Relaxed structures: amorphous Ge50Sb11Se20Te19

A learned potential made each cell by melting and quenching, and DFT then relaxed it at 0 K.

A cell of the glass, with its volume free (Ge49Sb10Se20Te19), relaxed in r2SCAN+rVV10:
98
Lattice="14.1125 0 0 0 14.1125 0 0 0 14.1125" pbc="T T T"
Ge 8.007 11.626 0.002
Se 5.663 1.507 0.44
Ge 9.679 8.376 0.452
Ge 12.111 8.868 0.462
Se 5.689 12.115 0.644
Ge 11.951 11.323 0.835
Te 2.201 10.214 1.269
Ge 13.285 5.031 1.425
Te 0.546 1.086 1.548
Te 5.919 6.765 1.596
Ge 9.745 12.137 1.628
Ge 1.748 7.654 1.736
Te 11.061 3.707 1.794
Te 9.124 0.496 2.1
Se 3.024 4.042 2.347
Ge 0.699 3.506 2.631
Sb 13.252 7.428 2.66
Se 8.645 8.766 2.666
Se 13.399 11.673 2.747
Se 7.161 3.157 2.976
Ge 10.051 6.532 3.04
Ge 7.674 5.413 3.089
Ge 9.646 10.837 3.647
Sb 3.496 7.005 3.744
Sb 11.806 1.818 3.835
Sb 7.36 0.035 4.292
Sb 3.85 9.832 4.497
Ge 11.931 11.364 4.632
Te 3.199 1.353 4.653
Se 7.599 11.562 4.657
Ge 13.735 3.404 4.885
Ge 13.788 5.856 4.933
Ge 4.961 3.992 5.279
Sb 2.495 12.791 5.274
Te 6.617 6.231 5.452
Se 9.929 6.954 5.46
Ge 9.958 2.665 5.658
Ge 1.835 6.528 5.814
Ge 11.969 13.555 5.894
Ge 12.93 9.53 6.043
Ge 1.089 1.888 6.152
Ge 12.167 7.155 6.216
Sb 1.526 9.167 6.187
Se 8.887 0.6 6.324
Ge 8.41 4.532 6.545
Se 5.364 9.22 6.597
Ge 0.3 13.684 6.663
Ge 3.327 4.951 7.037
Te 4.514 13.114 7.249
Te 6.3 3.01 7.426
Se 9.244 10.798 7.604
Te 11.599 3.081 7.696
Ge 11.209 12.16 7.793
Te 1.899 3.054 8.332
Se 12.759 10.361 8.339
Ge 4.445 10.638 8.276
Ge 9.937 5.008 8.513
Ge 11.429 7.032 8.514
Sb 1.863 10.202 8.822
Se 3.917 6.282 8.901
Te 7.735 7.754 8.956
Ge 10.048 9.07 9.06
Se 6.91 0.189 9.24
Te 0.767 13.6 9.23
Ge 3.204 0.583 9.379
Te 13.853 6.344 9.489
Sb 6.03 4.943 9.736
Se 11.182 13.665 9.657
Ge 9.104 1.655 9.761
Se 8.942 4.204 10.489
Ge 1.668 7.992 10.528
Ge 5.558 10.709 10.524
Se 4.969 2.89 11.085
Ge 6.671 12.926 11.06
Ge 6.844 8.686 11.211
Ge 10.486 9.842 11.329
Ge 11.971 6.09 11.486
Ge 10.757 12.247 11.5
Se 0.282 9.564 11.859
Se 3.557 10.572 11.856
Se 5.399 6.896 11.988
Te 13.738 2.742 12.124
Ge 12.325 8.47 12.189
Ge 8.691 13.168 12.41
Te 9.209 1.568 12.535
Te 2.593 13.736 12.482
Ge 8.495 9.561 12.814
Te 12.91 12.828 12.956
Ge 5.213 13.858 12.969
Ge 13.692 5.298 13.138
Ge 5.363 3.542 13.328
Sb 2.01 6.518 13.288
Ge 1.812 1.983 13.497
Ge 6.812 5.636 13.578
Te 9.477 5.935 13.618
Ge 4.527 9.78 14.046
Ge 12.165 1.391 14.064
Ge 3.072 4.169 14.073

A cell of the glass, with its volume free (Ge51Sb12Se20Te19), relaxed in r2SCAN+rVV10:
102
Lattice="14.264 0 0 0 14.264 0 0 0 14.264" pbc="T T T"
Ge 2.068 3.404 0.007
Te 10.75 5.837 0.139
Ge 11.311 13.062 0.149
Sb 12.748 9.452 0.239
Te 7.232 13.477 0.173
Sb 8.201 1.885 0.611
Ge 12.818 4.365 0.698
Ge 13.417 11.952 1.03
Te 3.179 13.364 1.218
Te 6.862 5.977 1.685
Se 0.559 8.855 1.807
Ge 4.721 4.557 1.896
Te 4.421 9.29 1.933
Sb 13.802 0.832 2.04
Se 9.117 8.407 2.011
Ge 11.005 9.927 2.226
Te 9.909 12.311 2.295
Sb 2.17 2 2.584
Te 5.189 2.261 2.866
Ge 9.265 2.402 3.052
Ge 13.068 4.316 3.129
Te 2.931 5.996 3.222
Sb 6.857 10.06 3.332
Ge 13.666 12.713 3.384
Ge 8.412 4.82 3.498
Ge 1.932 12.598 3.451
Ge 13.846 8.149 3.846
Ge 9.758 6.977 3.872
Sb 11.857 2.098 4
Ge 3.033 10.363 4.006
Ge 12.183 6.354 4.121
Sb 1.181 4.081 4.397
Se 12.019 9.694 4.391
Te 7.801 0.763 4.521
Se 2.998 14.086 5.103
Sb 6.157 7.946 5.221
Ge 1.521 8.831 5.33
Te 6.724 4.693 5.533
Te 5.135 10.798 5.612
Sb 11.585 12.989 5.719
Ge 8.769 8.19 5.861
Se 9.008 10.573 6.099
Se 13.714 0.362 6.322
Ge 9.427 0.175 6.469
Ge 12.08 3.393 6.543
Ge 12.15 5.843 6.551
Sb 14.15 10.586 6.603
Ge 1.592 13.784 7.105
Se 5.296 1.216 7.175
Se 3.925 6.016 7.241
Ge 10.034 2.346 7.457
Ge 10.148 6.974 7.501
Ge 2.29 7.773 7.463
Ge 7.999 3.78 7.614
Ge 0.004 6.727 7.689
Ge 3.128 2.576 7.782
Ge 14.109 2.608 7.841
Se 1.903 11.556 7.916
Ge 5.324 13.129 8.105
Se 11.587 12.389 8.331
Se 7.792 13.544 8.334
Ge 9.751 10.763 8.499
Ge 13.425 8.87 8.61
Ge 8.736 5.652 8.921
Ge 6.446 2.386 8.954
Ge 11.017 8.677 8.987
Se 2.28 0.642 9.093
Te 6.272 9.376 9.136
Te 0.695 4.926 9.442
Ge 4.641 5.857 9.546
Ge 3.366 9.074 9.452
Ge 10.593 2.052 9.844
Se 12.981 1.444 9.908
Se 4.396 3.441 9.912
Ge 8.905 12.27 10.361
Sb 6.943 6.851 10.523
Ge 9.905 4.322 10.59
Se 14.173 9.646 10.778
Ge 2.146 11.059 10.769
Ge 12.885 11.882 10.89
Ge 7.345 1.528 11.139
Te 4.746 12.731 11.117
Ge 6.85 10.988 11.203
Ge 9.559 0.374 11.317
Te 3.19 7.16 11.252
Se 10.642 8.099 11.301
Ge 13.603 4.966 11.659
Ge 11.306 5.854 11.849
Ge 13.745 2.493 12.01
Te 7.732 4.01 12.046
Se 0.433 13.203 12.016
Se 1.844 2.25 12.132
Te 10.728 11.219 12.631
Sb 5.425 0.686 12.846
Se 2.323 10.081 13.234
Te 6.751 9.528 13.34
Ge 10.381 0.993 13.608
Se 4.226 4.348 13.83
Te 0.586 5.739 13.866
Ge 4.585 11.106 14.029
Ge 1.242 12.155 14.018
Ge 12.572 2.008 14.126

A cell of the glass, with its volume free (Ge49Sb10Se20Te19), relaxed in r2SCAN+rVV10:
98
Lattice="14.0858 0 0 0 14.0858 0 0 0 14.0858" pbc="T T T"
Se 13.88 0.95 0.436
Sb 10.457 3.925 0.405
Ge 4.48 13.716 0.429
Ge 6.536 10.515 0.723
Ge 3.805 7.196 0.827
Ge 10.495 9.877 1.058
Sb 5.041 3.556 1.199
Se 2.835 5.058 1.22
Sb 9.271 6.639 1.164
Ge 0.053 9.404 1.172
Ge 13.256 6.926 1.457
Ge 3.396 1.52 1.608
Te 7.925 1.638 1.71
Ge 1.076 11.563 1.926
Se 12.58 3.882 2.08
Se 5.601 12.37 2.059
Ge 13.486 13.437 2.241
Ge 8.299 13.113 2.34
Ge 7.334 8.87 2.681
Ge 10.909 13.425 2.701
Se 11.186 7.258 2.955
Te 4.679 8.289 3.04
Se 8.19 5.129 3.056
Ge 1.695 2.382 3.248
Te 11.246 10.907 3.65
Te 0.725 7.443 3.685
Sb 11.166 4.813 4.073
Te 2.542 11.452 4.123
Se 0.143 0.628 4.211
Sb 4.05 0.978 4.205
Ge 4.814 5.183 4.221
Se 7.071 10.629 4.503
Ge 7.815 7.106 4.561
Se 10.547 0.771 4.652
Ge 2.704 6.216 5.13
Ge 13.391 5.811 5.258
Ge 9.236 11.09 5.395
Ge 2.03 13.723 5.608
Te 7.224 2.624 5.73
Ge 4.616 3.102 5.693
Ge 0.541 10.078 5.668
Te 1.155 4.092 5.91
Se 6.063 6.341 6.131
Ge 9.381 13.471 6.23
Te 9.716 6.975 6.465
Ge 2.274 8.271 6.543
Sb 4.354 10.029 6.585
Te 5.304 13.214 6.838
Ge 9.908 9.505 7.209
Ge 7.654 4.748 7.396
Se 12.895 6.788 7.419
Se 0.729 11.763 7.565
Ge 7.506 0.534 7.651
Ge 12.444 9.516 7.655
Te 11.418 13.008 7.901
Te 11.847 3.478 8.084
Ge 3.873 3.203 8.176
Ge 1.062 7.088 8.302
Se 0.779 1.157 8.402
Ge 2.813 11.164 8.496
Ge 1.94 4.804 8.712
Se 5.796 9.802 8.827
Ge 8.219 9.822 9.077
Ge 11.173 1.164 9.19
Ge 4.195 13.086 9.187
Ge 0.096 3.292 9.302
Te 5.899 4.246 9.371
Ge 2.941 1.176 9.453
Sb 4.218 7.573 9.797
Se 8.98 1.766 9.874
Te 8.31 12.349 9.971
Se 12.306 9.207 10.08
Ge 9.541 4.215 10.234
Ge 0.431 8.344 10.336
Ge 2.498 9.635 10.395
Te 8.422 7.921 10.894
Ge 5.873 12.534 11
Se 13.674 13.057 11.137
Ge 12.364 0.964 11.33
Te 2.832 5.454 11.346
Ge 5.941 8.257 11.738
Se 2.336 1.529 11.866
Sb 13.791 3.159 11.966
Se 11.47 4.644 12.033
Sb 5.09 2.95 12.357
Sb 0.589 6.736 12.453
Ge 5.488 10.552 12.549
Ge 5.909 0.371 12.596
Te 7.864 3.826 12.618
Ge 3.062 10.34 12.656
Ge 1.018 13.782 12.883
Ge 8.185 1.232 13.229
Te 10.778 0.632 13.412
Se 5.859 6.785 13.655
Te 12.537 10.816 13.694
Ge 1.985 8.516 13.882
Ge 2.514 12.264 14.039
Te 8.793 11.757 14.065

A cell of the glass, with its volume free (Ge51Sb12Se20Te19), relaxed in r2SCAN+rVV10:
102
Lattice="14.151 0 0 0 14.151 0 0 0 14.151" pbc="T T T"
Te 13.282 3.66 0.202
Te 8.047 1.386 0.339
Se 0.636 14.078 0.47
Se 3.942 12.132 0.568
Ge 13.978 10.465 0.779
Se 10.233 8.76 0.934
Ge 2.343 10.201 0.867
Te 5.597 4.732 1.071
Te 0.055 7.713 1.14
Se 5.628 8.614 1.248
Ge 10.93 4.466 1.421
Ge 6.049 10.965 1.374
Ge 11.03 12.71 1.426
Se 11.961 0.867 2.087
Te 2.324 3.78 2.353
Ge 9.985 2.292 2.511
Sb 11.327 6.947 2.557
Se 9.011 12.904 2.799
Ge 3.708 13.212 2.802
Ge 3.938 1.597 2.891
Se 6.197 2.456 2.878
Sb 3.038 8.529 2.88
Te 12.714 11.232 2.951
Ge 7.811 8.865 3.37
Sb 8.644 6.253 3.534
Ge 5.876 12.12 3.62
Ge 1.537 12.217 3.805
Sb 3.828 5.462 4
Se 0.453 0.244 4.264
Ge 4.448 10.253 4.427
Te 13.444 5.05 4.474
Se 1.059 8.82 4.711
Ge 10.763 2.306 4.951
Ge 1.335 2.624 5.046
Ge 5.724 3.598 5.081
Ge 9.427 10.053 5.074
Ge 9.575 12.575 5.115
Te 5.94 8.299 5.474
Te 3.888 1.578 5.585
Sb 7.1 13.531 5.728
Ge 9.939 6.218 5.876
Ge 0.681 6.812 5.902
Se 3.155 11.79 5.881
Te 8.47 3.045 6.007
Ge 11.203 0.11 6.068
Ge 11.627 4.279 6.23
Te 11.291 8.557 6.173
Se 2.577 5.343 6.334
Ge 13.638 13.583 6.47
Ge 7.661 9.853 6.818
Te 0.416 1.797 7.489
Sb 6.013 11.729 7.705
Ge 8.403 6.19 7.817
Ge 7.549 1.355 8.004
Se 6.215 5.251 7.974
Ge 2.311 10.94 8.032
Ge 0.095 7.934 8.087
Ge 9.916 0.468 8.16
Ge 12.794 3.546 8.381
Sb 13.815 10.616 8.356
Se 8.15 8.451 8.759
Sb 4.056 9.125 9.043
Ge 10.687 9.114 9.034
Se 2.801 13.032 9.077
Ge 7.462 3.551 9.322
Te 12.245 6.862 9.36
Te 10.106 12.247 9.409
Ge 11.486 1.762 9.54
Se 9.403 4.97 9.588
Ge 1.95 7.585 9.629
Sb 2.667 5.086 9.683
Ge 7.503 12.013 9.896
Se 3.343 1.864 9.996
Ge 0.191 4.115 10.281
Te 13.338 0.047 10.364
Te 6.867 0.191 10.881
Ge 0.311 10.739 11.038
Ge 1.076 1.836 11.057
Ge 2.389 12.224 11.304
Te 5.929 6.628 11.401
Se 10.254 2.518 11.469
Ge 6.417 4.015 11.536
Se 9.822 8.225 11.5
Ge 4.206 10.417 11.454
Ge 1.087 8.494 11.679
Ge 6.705 10.362 11.656
Ge 4.222 2.895 11.98
Sb 12.452 5.018 12
Sb 9.36 0.199 12.271
Te 2.523 4.87 12.575
Ge 2.026 0.243 12.735
Ge 13.435 7.344 12.826
Sb 12.481 11.374 12.797
Ge 7.786 8.375 13
Ge 3.086 8.847 13.043
Ge 11.504 8.879 13.051
Se 4.101 1.185 13.618
Ge 4.398 6.713 13.577
Ge 7.597 3.848 13.698
Ge 12.612 0.976 13.794
Se 9.457 5.31 13.818
Te 7.857 11.586 13.755

A cell of the glass, with its volume free (Ge49Sb10Se20Te19), relaxed in r2SCAN+rVV10:
98
Lattice="14.0485 0 0 0 14.0485 0 0 0 14.0485" pbc="T T T"
Ge 4.289 0.22 0.042
Ge 3.412 10.39 0.219
Te 9.341 11.778 0.326
Ge 3.665 2.528 0.459
Ge 1.618 6.653 0.47
Te 10.71 1.464 0.657
Te 12.656 5.365 0.964
Ge 7.682 2.534 1.23
Ge 11.327 10.203 1.283
Te 0.815 9.027 1.544
Ge 1.539 2.915 1.635
Ge 5.19 5.516 1.622
Se 3.67 12.571 1.615
Ge 7.227 11.046 1.759
Se 0.809 0.687 2.187
Se 5.279 3.146 2.173
Te 7.326 6.474 2.657
Te 3.05 6.402 2.841
Se 12.504 11.705 2.85
Ge 10.331 13.425 2.773
Se 10.355 8.636 2.915
Ge 12.431 3.391 3.045
Se 7.994 0.927 3.13
Ge 5.511 12.21 3.264
Ge 13.181 7.579 3.395
Se 4.746 9.806 3.354
Se 10.035 4.262 3.592
Ge 8.296 9.773 3.656
Ge 2.177 3.961 3.883
Se 11.573 0.859 4.456
Te 13.942 5.218 4.615
Ge 9.434 2.063 4.816
Se 9.242 11.778 4.787
Ge 3.548 0.35 4.883
Ge 11.461 10.537 4.862
Se 2.417 12.117 5.141
Ge 7.044 5.706 5.209
Se 0.1 9.03 5.279
Ge 3.972 10.167 5.575
Te 6.053 3.341 5.774
Ge 9.446 5.252 5.757
Te 1.196 1.583 5.858
Ge 7.452 9.12 5.982
Se 10.906 7.138 6.08
Ge 2.287 8.366 6.243
Se 5.86 7.356 6.426
Sb 6.229 11.431 6.627
Se 4.842 0.469 7.125
Ge 12.417 0.883 7.064
Se 12.093 3.4 7.25
Ge 2.093 5.795 7.155
Ge 9.423 8.543 7.393
Te 12.271 11.851 7.413
Ge 1.339 12.455 7.364
Ge 9.733 3.412 7.483
Ge 2.158 3.284 7.61
Ge 13.129 8.965 7.639
Sb 9.702 0.689 8.066
Ge 4.6 2.858 8.052
Ge 8.191 12.4 8.274
Te 13.851 6.216 8.441
Te 1.584 9.819 8.433
Ge 10.103 10.754 8.367
Ge 3.443 13.134 8.628
Se 3.715 5.943 9.04
Sb 4.921 10.944 9.192
Ge 9.196 7.166 9.395
Ge 9.492 4.694 9.631
Te 13.669 0.605 9.72
Ge 1.46 2.466 9.884
Te 6.867 7.994 10.271
Ge 3.191 0.758 10.412
Sb 5.527 2.103 10.641
Sb 1.71 6.725 10.566
Se 10.675 10.537 10.737
Te 6.948 12.292 10.692
Te 9.665 0.603 10.874
Sb 11.819 4.569 11.005
Ge 11.89 1.909 11.113
Ge 10.578 8.163 11.242
Sb 7.871 3.959 11.578
Ge 1.583 4.209 11.718
Se 2.788 11.3 12.002
Te 13.039 7.763 12.109
Ge 8.141 10.11 12.169
Ge 4.01 3.726 12.31
Ge 7.259 6.407 12.306
Ge 2.593 13.619 12.457
Se 3.45 7.577 12.965
Ge 5.039 5.813 13.205
Ge 12.875 1.588 13.312
Sb 10.176 4.591 13.478
Te 6.799 0.524 13.598
Sb 9.395 7.497 13.569
Ge 13.264 10.032 13.612
Ge 0.148 3.627 13.767
Te 6.047 9.561 14.018
Sb 0.306 13.537 13.982

A cell of the glass, with its volume free (Ge51Sb12Se20Te19), relaxed in r2SCAN+rVV10:
102
Lattice="14.2907 0 0 0 14.2907 0 0 0 14.2907" pbc="T T T"
Te 13.143 14.008 0.331
Ge 1.303 9.549 0.932
Ge 10.247 2.564 1.127
Se 1.009 7.153 1.12
Te 11.767 9.824 1.184
Sb 9.382 12.892 1.218
Te 0.272 3.432 1.285
Se 3.903 4.177 1.517
Sb 5.491 11.283 1.474
Ge 7.529 0.449 1.592
Ge 6.201 5.384 1.736
Te 8.32 7.587 1.735
Ge 5.093 14.22 1.97
Ge 12.15 3.397 2.343
Te 1.862 14.274 2.572
Ge 4.742 2.318 2.897
Ge 6.701 9.321 3.013
Sb 11.683 5.907 3.212
Sb 8.844 1.902 3.387
Ge 1.589 9.948 3.367
Ge 0.929 2.204 3.542
Se 6.772 3.61 3.615
Te 8.803 10.86 3.591
Te 3.929 6.949 3.694
Sb 3.842 11.239 4.01
Se 11.725 14.123 4.102
Se 13.971 11.174 4.196
Ge 12.797 2.061 4.349
Ge 1.376 7.699 4.374
Se 13.819 5.04 4.534
Ge 3.08 2.855 4.697
Se 11.442 8.762 4.787
Te 9.87 4.953 5.164
Sb 2.008 13.267 5.239
Sb 5.13 8.985 5.354
Ge 3.592 5.093 5.64
Ge 8.689 12.273 5.803
Te 6.391 13.626 5.861
Ge 11.582 3.199 6.233
Ge 9.522 7.965 6.195
Ge 10.825 13.578 6.271
Ge 13.833 10.567 6.534
Ge 12.83 8.265 6.635
Se 2.342 8.457 6.575
Sb 3.393 1.121 6.725
Ge 13.84 5.951 6.74
Se 8.3 10.255 7.046
Ge 1.963 6.14 7.199
Te 0.581 1.215 7.297
Te 10.083 1.472 7.503
Ge 5.199 5.155 7.601
Ge 12.272 12.121 7.689
Te 1.722 11.311 7.866
Te 6.64 7.296 8.025
Sb 6.972 3.196 8.082
Se 12.649 4.331 8.054
Se 11.039 8.042 8.264
Ge 6.232 12.96 8.394
Ge 0.072 13.219 8.535
Se 5.243 10.876 8.967
Ge 3.339 5.553 9.138
Se 8.47 13.098 9.217
Ge 11.181 10.498 9.351
Ge 8.553 10.617 9.545
Sb 8.188 5.35 9.666
Ge 2.474 3.383 9.881
Sb 3.318 8.043 10.043
Te 4.617 14.267 9.987
Se 13.429 9.819 10.1
Ge 6.061 2.194 10.413
Se 12.467 1.078 10.688
Ge 14.22 13.695 10.937
Te 0.437 4.742 11.046
Te 9.982 3.428 11.374
Ge 5.344 11.762 11.356
Ge 4.412 3.812 11.504
Ge 8.192 1.441 11.629
Ge 1.35 7.17 11.611
Ge 6.348 5.354 11.693
Ge 11.618 6.438 11.701
Sb 5.691 7.976 11.706
Ge 10.431 0.162 11.754
Te 9.531 8.148 11.834
Se 10.941 12.047 11.826
Se 1.525 0.756 12.027
Ge 13.406 8.25 11.954
Se 3.092 10.943 12.133
Ge 13.207 12.21 12.625
Ge 13.817 1.951 12.983
Ge 2.875 3.671 13.55
Ge 2.432 6.29 13.629
Te 4.782 0.754 13.734
Ge 13.658 9.986 13.702
Te 7.91 11.237 13.697
Ge 9.623 4.358 13.833
Ge 7.165 1.883 13.87
Ge 7.159 4.441 13.883
Se 11.478 5.835 14.103
Se 4.499 7.681 14.057
Ge 10.665 0.479 14.173
Ge 9.539 9.158 14.236
Ge 3.567 10.009 14.261
